Relaxed point defects in ZnBeSe2 (Pmn21)

Each is one defect in a periodic cell, named by the atoms that it adds and removes. Nearby atoms may have rearranged, and its site needn't be the most stable one. Unless it was free, the lattice is the bulk crystal's, which may come from another functional.

One interstitial Be atom (Be49Se96Zn48, charge +2), relaxed in r2SCAN:
193
Lattice="-7.6062 0 6.2814 7.6062 0 6.2814 0 39.9109 0" pbc="T T T"
Zn 0.019 0.598 0.035
Zn 0.007 7.645 0.024
Se -1.899 10.642 2.249
Se 1.904 10.638 2.249
Se 0.002 14.147 2.219
Se -0.001 20.344 2.225
Se -1.904 23.842 2.199
Se 1.899 23.841 2.199
Se -1.906 30.019 2.222
Se 1.895 30.007 2.219
Se 0.018 33.463 2.223
Se -0.052 0.8 2.425
Se -1.919 4.382 2.438
Se 1.857 4.397 2.404
Se -1.901 17.258 2.429
Se 1.901 17.257 2.429
Se -0.006 26.942 2.415
Se -1.884 37.051 2.431
Se 1.945 37.075 2.411
Se -0.004 7.542 2.464
Be 0.001 9.722 3.104
Zn -1.9 12.955 3.125
Zn 1.904 12.953 3.124
Be 0 16.204 3.102
Be -1.903 19.398 3.078
Be 1.901 19.397 3.078
Zn -0.002 22.617 3.107
Be -1.907 25.867 3.086
Be 1.896 25.866 3.086
Be -0.008 29.05 3.077
Zn -1.909 32.248 3.13
Zn -3.801 3.103 3.208
Zn -0.025 3.145 3.211
Be -1.905 6.527 3.168
Be 1.894 6.542 3.167
Zn 1.9 32.215 3.16
Zn -0.139 35.61 3.198
Zn 3.8 35.558 3.205
Zn -1.916 39.378 3.165
Zn 3.807 3.46 3.308
Zn 1.7 39.441 3.308
Se -5.705 25.761 5.34
Se -1.904 25.76 5.339
Se 1.9 25.76 5.339
Se 5.702 25.76 5.339
Se -5.696 6.428 5.39
Se -1.9 6.428 5.391
Se 1.909 6.423 5.39
Se 5.708 6.423 5.391
Se -3.8 9.885 5.392
Se 0.003 9.882 5.393
Se 3.806 9.884 5.392
Se -3.803 16.06 5.353
Se 0.001 16.061 5.353
Se 3.803 16.061 5.353
Se -5.707 19.559 5.367
Se -1.903 19.558 5.368
Se 1.899 19.559 5.367
Se 5.703 19.559 5.367
Se -3.81 29.271 5.36
Se -0.006 29.271 5.362
Se 3.797 29.27 5.36
Se -3.805 35.543 5.543
Se -3.8 2.863 5.614
Se 0.012 2.887 5.588
Se 3.804 2.857 5.583
Se -5.704 12.96 5.58
Se -1.899 12.961 5.579
Se 1.903 12.961 5.579
Se 5.707 12.96 5.579
Se -3.807 22.647 5.56
Se -0.004 22.648 5.561
Se 3.8 22.647 5.561
Se -5.711 32.377 5.571
Se -1.905 32.376 5.572
Se 1.898 32.376 5.59
Se 5.697 32.377 5.591
Se 0.014 35.54 5.572
Se 3.801 35.54 5.579
Se -5.723 39.172 5.561
Se -1.878 39.176 5.561
Se 1.891 39.166 5.638
Se 5.721 39.166 5.637
Zn -3.803 0.554 6.234
Be -5.702 10.845 6.244
Be -1.898 10.845 6.244
Be 1.905 10.846 6.243
Be 5.708 10.845 6.243
Be -3.802 14.03 6.248
Be 0.002 14.032 6.248
Be 3.805 14.031 6.247
Be -3.805 20.5 6.216
Be -0.002 20.501 6.216
Be 3.801 20.5 6.216
Be -5.709 23.695 6.229
Be -1.906 23.695 6.229
Be 1.898 23.695 6.229
Be 5.7 23.695 6.229
Zn -3.804 26.949 6.243
Zn -0.001 26.947 6.243
Zn 3.802 26.948 6.244
Be -5.711 30.184 6.211
Be -1.908 30.184 6.211
Be 1.896 30.181 6.216
Be 5.699 30.182 6.216
Zn -5.715 36.832 6.226
Zn -1.898 36.836 6.226
Zn -0.01 0.599 6.32
Zn 3.807 0.556 6.327
Zn -5.703 4.212 6.278
Zn -1.896 4.212 6.278
Zn 1.903 4.218 6.32
Zn 5.704 4.218 6.32
Zn 0.005 7.645 6.305
Zn 3.809 7.649 6.306
Zn -3.798 7.651 6.308
Zn -5.704 17.278 6.255
Zn -1.902 17.277 6.255
Zn 1.902 17.278 6.255
Zn 5.704 17.277 6.255
Be -3.808 33.392 6.259
Be -0.007 33.383 6.275
Be 3.797 33.386 6.299
Zn 1.905 36.824 6.319
Zn 5.698 36.825 6.318
Se -1.897 10.639 8.531
Se 1.906 10.642 8.531
Se -3.801 14.148 8.499
Se 0.001 14.146 8.5
Se 3.805 14.149 8.499
Se -3.805 20.344 8.506
Se -0.002 20.343 8.506
Se 3.802 20.344 8.506
Se -1.903 23.841 8.481
Se 1.9 23.842 8.48
Se -1.906 30.006 8.5
Se 1.895 30.019 8.503
Se -3.807 33.428 8.492
Se -0.029 33.464 8.504
Se 3.798 33.494 8.519
Be -3.812 38.225 8.56
Se -3.807 0.481 8.708
Se 0.051 0.8 8.71
Se 3.801 0.753 8.719
Se -1.848 4.397 8.685
Se 1.926 4.383 8.719
Se -3.799 7.536 8.748
Se 0.012 7.542 8.746
Se 3.808 7.542 8.745
Se -1.901 17.257 8.71
Se 1.902 17.257 8.71
Se -3.809 26.941 8.697
Se -0.004 26.942 8.696
Se 3.798 26.945 8.697
Se 1.871 37.048 8.712
Se -1.96 37.079 8.691
Be -1.885 6.542 9.448
Be 1.914 6.528 9.448
Be -3.799 9.721 9.386
Be 0.007 9.723 9.386
Be 3.807 9.721 9.385
Zn -1.9 12.953 9.405
Zn 1.904 12.955 9.406
Be -3.802 16.205 9.384
Be 0.001 16.204 9.384
Be 3.804 16.205 9.384
Be -1.903 19.397 9.36
Be 1.9 19.397 9.36
Zn -3.804 22.617 9.388
Zn -0.001 22.617 9.388
Zn 3.802 22.616 9.388
Be -1.906 25.866 9.368
Be 1.898 25.867 9.368
Be -3.809 29.048 9.357
Be -0.003 29.049 9.358
Be 3.798 29.055 9.357
Zn -1.907 32.214 9.443
Zn 1.9 32.248 9.41
Zn 3.798 35.727 9.404
Zn 1.914 39.375 9.447
Zn 0.034 3.145 9.494
Zn 0.112 35.615 9.47
Zn -1.707 39.441 9.587
Se 0 16.062 11.634
Se -0.007 29.27 11.643
Se 0.003 9.882 11.675
Se -0.004 22.648 11.842
Se -0.023 35.539 11.848
Se -0.007 2.888 11.871
Be 0.001 14.032 12.529
Be -0.002 20.501 12.498
Zn -0.001 26.947 12.524
Be -0.003 33.384 12.556

One interstitial Be atom (Be49Se96Zn48, charge +1, atomic moments summing to 0.5 μB), loosely relaxed in r2SCAN:
193
Lattice="-7.6062 0 6.2814 7.6062 0 6.2814 0 39.9109 0" pbc="T T T"
Zn -0.006 0.608 0.031
Zn 0.003 7.629 0.024
Be 0.003 33.42 0.02
Se -1.898 10.633 2.248
Se 1.903 10.633 2.248
Se 0.001 14.143 2.217
Se -0.001 20.348 2.224
Se -1.903 23.845 2.198
Se 1.9 23.844 2.198
Se -1.904 30.032 2.236
Se 1.898 30.028 2.238
Se 0.006 33.49 2.251
Se -0.016 0.784 2.423
Se -1.913 4.374 2.431
Se 1.9 4.366 2.413
Se -1.902 17.256 2.428
Se 1.902 17.256 2.428
Se -0.003 26.947 2.42
Se -1.891 37.05 2.433
Se 0.003 7.524 2.466
Se 1.907 37.066 2.466
Be 0.002 9.694 3.103
Zn -1.9 12.935 3.12
Zn 1.902 12.936 3.12
Be 0 16.196 3.099
Be -1.903 19.397 3.074
Be 1.901 19.397 3.074
Zn -0.001 22.628 3.107
Be -1.905 25.878 3.088
Be 1.898 25.877 3.088
Be -0.004 29.069 3.082
Zn -1.901 39.381 3.144
Zn -3.803 3.094 3.207
Zn -0.007 3.12 3.184
Zn 3.804 3.168 3.214
Be -1.904 6.5 3.169
Be 1.907 6.498 3.168
Zn -1.908 32.279 3.155
Zn 1.9 32.271 3.165
Zn 3.802 35.645 3.206
Zn -0.092 35.675 3.226
Zn 1.783 39.425 3.284
Se -5.706 25.761 5.342
Se -1.903 25.761 5.342
Se 1.901 25.76 5.342
Se 5.703 25.76 5.342
Se -5.702 6.417 5.395
Se -1.901 6.416 5.395
Se 1.904 6.419 5.394
Se 5.705 6.419 5.394
Se -3.802 9.879 5.392
Se 0.001 9.881 5.391
Se 3.805 9.879 5.391
Se -3.803 16.058 5.352
Se 0 16.058 5.352
Se 3.803 16.058 5.352
Se -5.706 19.557 5.365
Se -1.903 19.557 5.365
Se 1.9 19.557 5.365
Se 5.704 19.557 5.365
Se -3.806 29.27 5.37
Se -0.003 29.27 5.371
Se 3.8 29.275 5.371
Se -3.805 35.515 5.544
Se -5.761 39.203 5.532
Se -1.846 39.204 5.532
Se -3.801 2.841 5.601
Se 0.01 2.899 5.57
Se 3.804 2.855 5.572
Se -5.704 12.956 5.578
Se -1.9 12.956 5.578
Se 1.901 12.957 5.578
Se 5.706 12.957 5.578
Se -3.806 22.648 5.561
Se -0.002 22.647 5.561
Se 3.8 22.647 5.561
Se -5.712 32.371 5.598
Se -1.9 32.371 5.598
Se 1.896 32.384 5.603
Se 5.705 32.384 5.603
Se 3.801 35.542 5.585
Se -0.038 35.561 5.607
Se 1.897 39.169 5.63
Se 5.709 39.169 5.63
Zn -3.803 0.492 6.242
Be -5.703 10.83 6.24
Be -1.901 10.83 6.24
Be 1.903 10.831 6.24
Be 5.706 10.831 6.24
Be -3.802 14.021 6.246
Be 0 14.022 6.246
Be 3.804 14.021 6.246
Be -3.805 20.504 6.213
Be -0.001 20.503 6.214
Be 3.802 20.503 6.213
Be -5.708 23.704 6.227
Be -1.904 23.705 6.227
Be 1.899 23.704 6.228
Be 5.702 23.704 6.228
Zn -3.804 26.964 6.245
Zn 0 26.963 6.245
Zn 3.802 26.965 6.245
Be -5.709 30.201 6.228
Be -1.904 30.201 6.228
Be 1.896 30.208 6.228
Be 5.703 30.207 6.228
Zn 0.007 0.608 6.313
Zn 3.803 0.559 6.334
Zn -5.693 4.177 6.289
Zn -1.91 4.178 6.29
Zn 1.911 4.191 6.31
Zn 5.698 4.191 6.311
Zn -3.801 7.628 6.305
Zn 0 7.629 6.305
Zn 3.805 7.628 6.306
Zn -5.705 17.274 6.253
Zn -1.902 17.274 6.253
Zn 1.902 17.274 6.253
Zn 5.704 17.274 6.253
Be -3.806 33.396 6.28
Be -0.009 33.42 6.301
Be 3.8 33.405 6.307
Zn 1.886 36.817 6.319
Zn 5.715 36.818 6.319
Zn -5.635 36.895 6.298
Zn -1.978 36.897 6.299
Be -3.806 38.219 8.074
Se -1.899 10.633 8.53
Se 1.901 10.634 8.53
Se -3.802 14.142 8.499
Se 0.001 14.143 8.499
Se 3.804 14.142 8.499
Se -3.804 20.348 8.505
Se -0.001 20.348 8.505
Se 3.802 20.348 8.505
Se -1.902 23.844 8.48
Se 1.901 23.845 8.48
Se -1.904 30.029 8.519
Se 1.898 30.032 8.517
Se -3.807 33.472 8.512
Se -0.014 33.49 8.532
Se 3.799 33.495 8.528
Se -3.804 0.598 8.7
Se 0.015 0.784 8.704
Se 3.802 0.756 8.723
Se -1.897 4.366 8.695
Se 1.914 4.374 8.712
Se -3.801 7.53 8.747
Se 0.001 7.524 8.748
Se 3.805 7.536 8.747
Se -1.902 17.256 8.71
Se 1.902 17.256 8.71
Se -3.806 26.947 8.703
Se -0.003 26.947 8.702
Se 3.8 26.948 8.702
Se 1.883 37.05 8.714
Se -1.912 37.068 8.748
Be -1.903 6.498 9.449
Be -3.801 9.698 9.385
Be 0.001 9.693 9.384
Be 3.805 9.701 9.384
Zn -1.9 12.935 9.402
Zn 1.902 12.936 9.402
Be -3.803 16.195 9.381
Be 0 16.196 9.381
Be 3.803 16.195 9.381
Be -1.903 19.397 9.356
Be 1.901 19.397 9.356
Zn -3.804 22.628 9.388
Zn -0.001 22.628 9.388
Zn 3.802 22.628 9.388
Be -1.905 25.877 9.37
Be 1.899 25.878 9.37
Be -3.806 29.069 9.363
Be -0.002 29.069 9.363
Be 3.8 29.072 9.361
Zn -1.908 32.271 9.446
Zn 1.9 32.279 9.437
Zn 3.799 35.743 9.422
Zn 1.899 39.381 9.425
Zn 0.009 3.12 9.466
Be 1.908 6.5 9.45
Zn 0.083 35.675 9.507
Zn -1.785 39.426 9.565
Se 0 16.058 11.633
Se 0.001 9.881 11.672
Se -0.004 29.27 11.653
Se -0.003 22.647 11.843
Se -0.007 2.899 11.852
Se 0.031 35.56 11.889
Be 0.001 14.022 12.527
Be -0.001 20.503 12.495
Zn -0.001 26.963 12.526

Se in place of one Zn atom (Be48Se97Zn47, charge +2), relaxed in r2SCAN:
192
Lattice="-7.6062 0 6.2814 7.6062 0 6.2814 0 39.9109 0" pbc="T T T"
Se 0.013 0.782 0.025
Zn 0 7.667 0.033
Be -0.002 33.359 0.016
Se -1.901 10.652 2.245
Se 1.901 10.652 2.245
Se 0 14.16 2.217
Se 0 20.348 2.235
Se -1.902 23.839 2.21
Se 1.901 23.839 2.21
Se -1.903 30.013 2.245
Se 1.901 30.013 2.245
Se -0.002 33.468 2.243
Se -1.901 17.265 2.431
Se 1.901 17.265 2.431
Se -0.001 26.935 2.431
Se -1.9 36.995 2.445
Se 1.894 36.995 2.445
Se -0.002 0.773 2.451
Se -1.938 4.398 2.455
Se 1.937 4.398 2.454
Se 0 7.543 2.471
Be 0 9.721 3.103
Zn -1.901 12.956 3.12
Zn 1.901 12.956 3.12
Be 0 16.212 3.104
Be -1.902 19.409 3.086
Be 1.902 19.409 3.086
Zn 0 22.633 3.118
Be -1.902 25.875 3.105
Be 1.901 25.875 3.105
Be -0.001 29.061 3.092
Zn -3.821 3.081 3.192
Zn 3.819 3.079 3.191
Zn 0 3.214 3.183
Be -1.909 6.536 3.183
Be 1.91 6.537 3.183
Zn -1.904 32.261 3.157
Zn 1.9 32.261 3.157
Zn -3.822 35.686 3.157
Zn -0.003 35.677 3.185
Zn 3.816 35.688 3.16
Zn -1.97 39.284 3.158
Zn 1.965 39.285 3.156
Se -1.907 6.421 5.404
Se 1.906 6.42 5.405
Se -5.692 6.481 5.383
Se 5.692 6.48 5.383
Se -3.798 9.918 5.385
Se 0 9.892 5.391
Se 3.798 9.918 5.385
Se -3.803 16.074 5.354
Se 0 16.076 5.354
Se 3.803 16.074 5.354
Se -5.705 19.565 5.373
Se -1.902 19.565 5.373
Se 1.901 19.565 5.374
Se 5.705 19.565 5.373
Se -5.705 25.752 5.357
Se -1.902 25.752 5.357
Se 1.901 25.752 5.357
Se 5.704 25.752 5.357
Se -3.803 29.257 5.38
Se -0.001 29.259 5.38
Se 3.799 29.257 5.38
Se -0.002 2.845 5.56
Se -3.814 2.852 5.582
Se 3.812 2.852 5.582
Se -5.705 12.978 5.576
Se -1.899 12.979 5.575
Se 1.898 12.979 5.576
Se 5.705 12.978 5.576
Se -3.804 22.645 5.571
Se 0 22.645 5.571
Se 3.803 22.645 5.571
Se -5.7 32.351 5.6
Se -1.898 32.355 5.598
Se 1.894 32.356 5.598
Se 5.697 32.35 5.6
Se -3.777 35.506 5.56
Se -0.003 35.527 5.58
Se 3.771 35.506 5.561
Se -5.62 39.016 5.581
Se 5.62 39.018 5.582
Se -1.878 39.178 5.563
Se 1.878 39.178 5.562
Be -5.705 10.858 6.24
Be -1.896 10.858 6.239
Be 1.895 10.858 6.239
Be 5.705 10.858 6.24
Be -3.802 14.04 6.247
Be -0.001 14.043 6.247
Be 3.802 14.04 6.247
Be -3.803 20.505 6.228
Be 0 20.505 6.229
Be 3.803 20.505 6.228
Be -5.706 23.702 6.243
Be -1.902 23.701 6.243
Be 1.901 23.701 6.243
Be 5.704 23.702 6.243
Be -5.704 30.185 6.239
Be -1.902 30.185 6.24
Be 1.899 30.186 6.24
Be 5.7 30.184 6.239
Zn -3.789 0.54 6.325
Zn 3.79 0.54 6.325
Zn -1.9 4.176 6.292
Zn 1.898 4.176 6.293
Zn -5.562 4.307 6.349
Zn 0 7.641 6.301
Zn -3.785 7.684 6.301
Zn 3.785 7.684 6.301
Zn -5.704 17.285 6.259
Zn -1.902 17.285 6.26
Zn 1.902 17.285 6.26
Zn 5.704 17.284 6.259
Zn -3.803 26.96 6.257
Zn -0.001 26.96 6.259
Zn 3.802 26.96 6.257
Be -3.796 33.372 6.302
Be -0.002 33.386 6.305
Be 3.792 33.371 6.302
Zn -1.898 36.814 6.313
Zn 1.893 36.814 6.314
Zn 0 0.556 6.379
Zn 5.559 4.307 6.35
Zn -5.708 36.656 6.358
Zn 5.702 36.659 6.356
Se -1.899 10.653 8.527
Se 1.899 10.654 8.526
Se -3.803 14.16 8.498
Se 0 14.161 8.498
Se 3.803 14.16 8.498
Se -3.803 20.349 8.516
Se 0 20.349 8.517
Se 3.803 20.35 8.516
Se -1.902 23.839 8.492
Se 1.901 23.839 8.492
Se -1.902 30.013 8.527
Se 1.9 30.013 8.527
Se -3.803 33.469 8.526
Se -0.002 33.472 8.527
Se 3.798 33.467 8.525
Se -3.801 0.736 8.722
Se 3.798 0.737 8.722
Se -1.907 4.375 8.703
Se 1.905 4.376 8.703
Se 0 7.542 8.742
Se -3.802 7.554 8.741
Se 3.802 7.554 8.741
Se -1.902 17.265 8.713
Se 1.902 17.265 8.713
Se -3.804 26.934 8.713
Se -0.001 26.934 8.714
Se 3.803 26.934 8.713
Se -1.908 37.034 8.714
Se 1.903 37.034 8.714
Se -0.002 0.752 8.795
Zn 0 3.115 9.432
Be -1.904 6.521 9.433
Be 1.904 6.522 9.434
Be -3.801 9.728 9.381
Be 0.001 9.719 9.382
Be 3.801 9.728 9.381
Zn -1.901 12.957 9.402
Zn 1.901 12.958 9.402
Be -3.803 16.212 9.386
Be 0 16.213 9.386
Be 3.804 16.212 9.386
Be -1.902 19.408 9.368
Be 1.902 19.408 9.368
Zn -3.803 22.633 9.4
Zn 0 22.633 9.399
Zn 3.803 22.633 9.4
Be -1.902 25.875 9.387
Be 1.901 25.875 9.387
Be -3.804 29.06 9.374
Be -0.001 29.06 9.374
Be 3.803 29.06 9.374
Zn -1.902 32.26 9.44
Zn 1.897 32.26 9.44
Zn -0.002 35.704 9.415
Zn -1.908 39.329 9.457
Zn 1.905 39.329 9.456
Se 0 16.075 11.635
Se 0 9.905 11.67
Se -0.002 29.259 11.661
Se -0.003 35.474 11.821
Se -0.002 3.214 11.877
Se 0 22.645 11.852
Be 0 14.041 12.528
Be 0 20.505 12.51
Zn -0.001 26.962 12.538

Se in place of one Zn atom (Be48Se97Zn47, charge +1, atomic moments summing to 0.7 μB), relaxed in r2SCAN:
192
Lattice="-7.6062 0 6.2814 7.6062 0 6.2814 0 39.9109 0" pbc="T T T"
Zn -0.007 7.648 0.038
Be -0.01 33.373 0.007
Se -0.002 14.151 2.222
Se -0.001 20.349 2.239
Se -1.903 23.843 2.213
Se 1.9 23.843 2.213
Se -1.905 30.016 2.241
Se 1.9 30.018 2.242
Se -0.004 33.471 2.236
Se -1.906 10.646 2.251
Se 1.895 10.646 2.25
Se 1.922 4.389 2.44
Se -1.904 17.259 2.438
Se 1.901 17.259 2.437
Se -0.002 26.941 2.432
Se -1.908 36.991 2.428
Se 1.887 37.005 2.437
Se -0.003 0.769 2.49
Se -1.948 4.387 2.456
Se -0.009 7.535 2.478
Be -0.005 9.709 3.105
Zn -1.903 12.95 3.127
Zn 1.898 12.95 3.128
Be -0.002 16.204 3.107
Be -1.903 19.402 3.085
Be 1.901 19.402 3.085
Zn -0.001 22.632 3.12
Be -1.903 25.877 3.105
Be 1.899 25.877 3.105
Be -0.002 29.066 3.09
Zn -1.906 32.268 3.15
Zn 3.808 35.707 3.15
Zn -1.97 39.283 3.135
Zn -3.834 3.069 3.201
Zn 3.805 3.059 3.18
Zn -0.003 3.197 3.198
Be -1.92 6.519 3.184
Be 1.898 6.516 3.182
Zn 1.9 32.27 3.15
Zn -0.005 35.686 3.175
Zn 1.967 39.304 3.165
Se -1.914 6.421 5.406
Se 1.894 6.416 5.406
Se -5.692 6.494 5.385
Se 5.672 6.493 5.387
Se -3.8 9.914 5.391
Se -0.005 9.885 5.393
Se 3.791 9.917 5.39
Se -3.803 16.068 5.36
Se -0.001 16.072 5.359
Se 3.801 16.069 5.36
Se -5.707 19.561 5.376
Se -1.904 19.563 5.376
Se 1.901 19.563 5.376
Se 5.705 19.561 5.376
Se -5.706 25.757 5.358
Se -1.904 25.758 5.359
Se 1.9 25.757 5.358
Se 5.703 25.757 5.359
Se -3.805 29.263 5.379
Se 0 29.261 5.379
Se 3.798 29.261 5.379
Se -1.812 39.173 5.539
Se -3.861 2.835 5.589
Se 3.773 2.84 5.574
Se -0.035 2.853 5.579
Se -5.708 12.97 5.585
Se -1.9 12.971 5.584
Se 1.895 12.972 5.585
Se 5.703 12.97 5.585
Se -3.804 22.647 5.576
Se -0.002 22.645 5.576
Se 3.8 22.646 5.576
Se -5.702 32.359 5.594
Se -1.893 32.351 5.592
Se 1.896 32.361 5.591
Se 5.694 32.354 5.593
Se -3.766 35.491 5.553
Se -0.003 35.525 5.57
Se 3.795 35.518 5.552
Se -5.543 38.947 5.555
Se 5.723 39.102 5.587
Se 1.931 39.165 5.564
Be -5.711 10.848 6.244
Be 5.703 10.849 6.245
Be -1.899 10.851 6.244
Be 1.89 10.851 6.244
Be -3.806 20.508 6.228
Be -0.002 20.507 6.229
Be 3.803 20.507 6.228
Be -5.706 23.705 6.243
Be -1.902 23.706 6.243
Be 1.899 23.705 6.243
Be 5.702 23.705 6.243
Be -5.706 30.196 6.234
Be -1.9 30.19 6.235
Be 1.899 30.196 6.235
Be 5.699 30.192 6.234
Zn -3.737 0.495 6.302
Zn 3.854 0.514 6.32
Zn -1.952 4.168 6.285
Zn 1.872 4.166 6.296
Zn -5.642 4.298 6.323
Zn -0.007 7.635 6.311
Zn -3.79 7.678 6.309
Zn 3.767 7.682 6.304
Be -3.804 14.035 6.25
Be -0.002 14.041 6.251
Be 3.8 14.036 6.25
Zn -5.705 17.284 6.262
Zn -1.903 17.286 6.263
Zn 1.901 17.286 6.262
Zn 5.703 17.284 6.263
Zn -3.805 26.965 6.257
Zn -0.001 26.963 6.258
Zn 3.801 26.963 6.257
Be -3.788 33.373 6.294
Be -0.001 33.393 6.298
Be 3.794 33.39 6.292
Zn -1.896 36.824 6.305
Zn 1.902 36.806 6.297
Zn 5.703 36.761 6.315
Zn 0.055 0.55 6.377
Se -7.197 0.894 6.379
Zn 5.494 4.315 6.35
Zn -5.703 36.629 6.351
Se -1.905 10.649 8.534
Se 1.894 10.649 8.533
Se -3.806 14.149 8.503
Se 3.801 14.149 8.503
Se -0.002 14.151 8.504
Se -0.002 20.35 8.52
Se -3.805 20.35 8.519
Se 3.802 20.35 8.519
Se -1.903 23.843 8.495
Se 1.901 23.843 8.495
Se -1.904 30.017 8.523
Se 1.898 30.019 8.524
Se -3.804 33.477 8.519
Se -0.005 33.48 8.521
Se 3.797 33.473 8.517
Se -3.785 0.724 8.702
Se 3.797 0.736 8.72
Se -1.929 4.376 8.695
Se 1.899 4.378 8.703
Se -3.814 7.55 8.748
Se 3.796 7.551 8.745
Se -1.903 17.259 8.719
Se 1.901 17.259 8.719
Se -3.805 26.94 8.714
Se -0.002 26.94 8.715
Se 3.801 26.94 8.715
Se -1.914 37.044 8.703
Se 1.895 37.027 8.695
Se 0.013 0.756 8.786
Se -0.01 7.537 8.752
Zn -0.016 3.113 9.415
Be -1.918 6.51 9.438
Be 1.897 6.515 9.439
Be -3.808 9.719 9.386
Be -0.006 9.71 9.387
Be 3.797 9.718 9.387
Zn -1.904 12.951 9.41
Zn 1.898 12.951 9.41
Be -3.805 16.203 9.389
Be -0.001 16.204 9.389
Be 3.801 16.203 9.389
Be -1.904 19.402 9.367
Be 1.901 19.402 9.367
Zn -3.804 22.632 9.402
Zn -0.001 22.632 9.401
Zn 3.802 22.632 9.402
Be -1.904 25.877 9.387
Be 1.9 25.877 9.387
Be -3.806 29.065 9.371
Be -0.003 29.065 9.372
Be 3.8 29.066 9.372
Zn -1.904 32.27 9.433
Zn 1.895 32.271 9.434
Zn -0.012 35.719 9.41
Zn 3.777 35.697 9.433
Zn -1.895 39.341 9.483
Zn 1.908 39.323 9.452
Se -0.001 16.07 11.641
Se -0.005 9.893 11.675
Se -0.002 29.263 11.66
Se -0.02 35.482 11.816
Se -0.087 3.249 11.85
Se -0.002 22.647 11.857
Be -0.002 14.038 12.532
Be -0.001 20.509 12.51
Zn -0.001 26.964 12.538
